Relaxed surfaces of CoCr2B2 (Cmmm)

Miller indices refer to the conventional cell with roughly a = 2.9 Å, b = 10.2 Å, c = 2.9 Å. A slab's termination, or an adsorbate's site, needn't be the most stable one. Unless it was free, the lattice is the bulk crystal's, which may come from another functional.

A (111) slab (8 B, 4 Co and 8 Cr atoms, net moment 11.3 μB), relaxed in RPBE:
20
Lattice="4.1534 0 0 -1.0291 5.4124 0 0 0 21.2216" pbc="T T F"
B 1.01 2.946 7.161
Cr 3.124 3.6 7.367
B 2.096 1.726 7.747
Co 1.05 4.989 7.728
Cr 0.024 1.101 7.877
B 3.082 2.48 9.157
Cr 1.026 3.123 9.327
Co 3.1 4.605 9.614
Cr 2.037 0.716 9.86
B -0.033 1.32 9.991
B 0.988 2.1 11.231
Cr 3.072 2.705 11.361
Co 0.98 4.228 11.608
Cr 4.083 0.297 11.895
B 2.027 0.941 12.065
Cr 0.931 2.319 13.345
B 3.013 1.695 13.475
Co 3.03 3.844 13.494
Cr 0.956 5.233 13.854
B -0.054 0.475 14.061

A (111) slab with H added as an adsorbate (16 B, 8 Co, 16 Cr and 1 H atoms, net moment 23.8 μB), relaxed in RPBE with the first 20 atoms held:
41
Lattice="3.1242 5.4124 0 -5.1825 5.4124 0 0 0 21.2216" pbc="T T F"
B 1.01 2.946 5.911
B -0.019 8.358 5.911
Cr -1.03 3.6 6.117
Cr -2.059 9.012 6.117
Co -3.104 4.989 6.478
Co 1.05 4.989 6.478
B -3.087 7.138 6.497
B 1.066 7.138 6.497
Cr 0.024 1.101 6.627
Cr -1.005 6.514 6.627
B -1.071 2.48 7.907
B -2.101 7.892 7.907
Cr 1.026 3.123 8.077
Cr -0.003 8.536 8.077
Co -1.053 4.605 8.364
Co -2.082 10.018 8.364
Cr -3.145 6.128 8.61
Cr 1.008 6.128 8.61
B -0.033 1.32 8.741
B -1.062 6.733 8.741
B 0.991 2.099 9.978
B -0.042 7.514 9.985
Cr -1.078 2.707 10.108
Cr -2.111 8.12 10.108
Co -3.172 4.232 10.349
Co 0.971 4.227 10.361
Cr -0.067 0.294 10.636
Cr -1.094 5.708 10.646
B -3.152 6.353 10.816
B 0.995 6.363 10.819
Cr 0.931 2.316 12.089
Cr -0.103 7.748 12.116
B -1.132 1.677 12.195
B -2.171 7.101 12.216
Co -2.169 9.252 12.25
Co -1.143 3.831 12.327
Cr -3.213 5.244 12.62
Cr 0.957 5.224 12.598
B -0.056 0.473 12.807
B -1.073 5.9 12.807
H -2.576 3.635 13.272

A (111) slab with H added as an adsorbate (16 B, 8 Co, 16 Cr and 1 H atoms, net moment 22.8 μB), relaxed in RPBE with the first 20 atoms held:
41
Lattice="3.1242 5.4124 0 -5.1825 5.4124 0 0 0 21.2216" pbc="T T F"
B 1.01 2.946 5.911
B -0.019 8.358 5.911
Cr -1.03 3.6 6.117
Cr -2.059 9.012 6.117
Co -3.104 4.989 6.478
Co 1.05 4.989 6.478
B -3.087 7.138 6.497
B 1.066 7.138 6.497
Cr 0.024 1.101 6.627
Cr -1.005 6.514 6.627
B -1.071 2.48 7.907
B -2.101 7.892 7.907
Cr 1.026 3.123 8.077
Cr -0.003 8.536 8.077
Co -1.053 4.605 8.364
Co -2.082 10.018 8.364
Cr -3.145 6.128 8.61
Cr 1.008 6.128 8.61
B -0.033 1.32 8.741
B -1.062 6.733 8.741
B 0.988 2.101 9.978
B -0.041 7.514 9.976
Cr -1.081 2.704 10.103
Cr -2.112 8.119 10.107
Co -3.177 4.227 10.361
Co 0.983 4.232 10.358
Cr -0.074 0.301 10.639
Cr -1.098 5.72 10.668
B -3.159 6.355 10.815
B 0.992 6.354 10.817
Cr 0.921 2.328 12.086
Cr -0.092 7.774 12.077
B -1.133 1.695 12.188
Co -1.136 3.836 12.225
B -2.182 7.106 12.199
Co -2.172 9.264 12.236
Cr -3.225 5.236 12.604
Cr 0.958 5.24 12.627
B -0.06 0.482 12.81
B -1.135 5.864 12.852
H -0.209 6.277 13.669

A (111) slab with N added as an adsorbate (16 B, 8 Co, 16 Cr and 1 N atoms, net moment 23.5 μB), relaxed in RPBE with the first 20 atoms held:
41
Lattice="3.1242 5.4124 0 -5.1825 5.4124 0 0 0 21.2216" pbc="T T F"
B 1.01 2.946 5.911
B -0.019 8.358 5.911
Cr -1.03 3.6 6.117
Cr -2.059 9.012 6.117
Co -3.104 4.989 6.478
Co 1.05 4.989 6.478
B -3.087 7.138 6.497
B 1.066 7.138 6.497
Cr 0.024 1.101 6.627
Cr -1.005 6.514 6.627
B -1.071 2.48 7.907
B -2.101 7.892 7.907
Cr 1.026 3.123 8.077
Cr -0.003 8.536 8.077
Co -1.053 4.605 8.364
Co -2.082 10.018 8.364
Cr -3.145 6.128 8.61
Cr 1.008 6.128 8.61
B -0.033 1.32 8.741
B -1.062 6.733 8.741
B 0.987 2.094 9.988
B -0.04 7.516 9.974
Cr -1.07 2.716 10.11
Cr -2.113 8.121 10.116
Co 0.995 4.242 10.331
Co -3.159 4.222 10.354
Cr -0.079 0.273 10.637
Cr -1.082 5.703 10.648
B -3.153 6.33 10.795
B 1.001 6.365 10.805
Cr -0.106 7.76 12.083
B -1.149 1.706 12.18
Cr 0.925 2.253 12.151
B -2.165 7.081 12.154
Co -1.086 3.838 12.353
Co -2.279 9.237 12.388
Cr -3.215 5.203 12.604
Cr 0.911 5.341 12.678
B -0.075 0.487 12.79
B -1.104 5.924 12.815
N 1.011 3.65 13.251
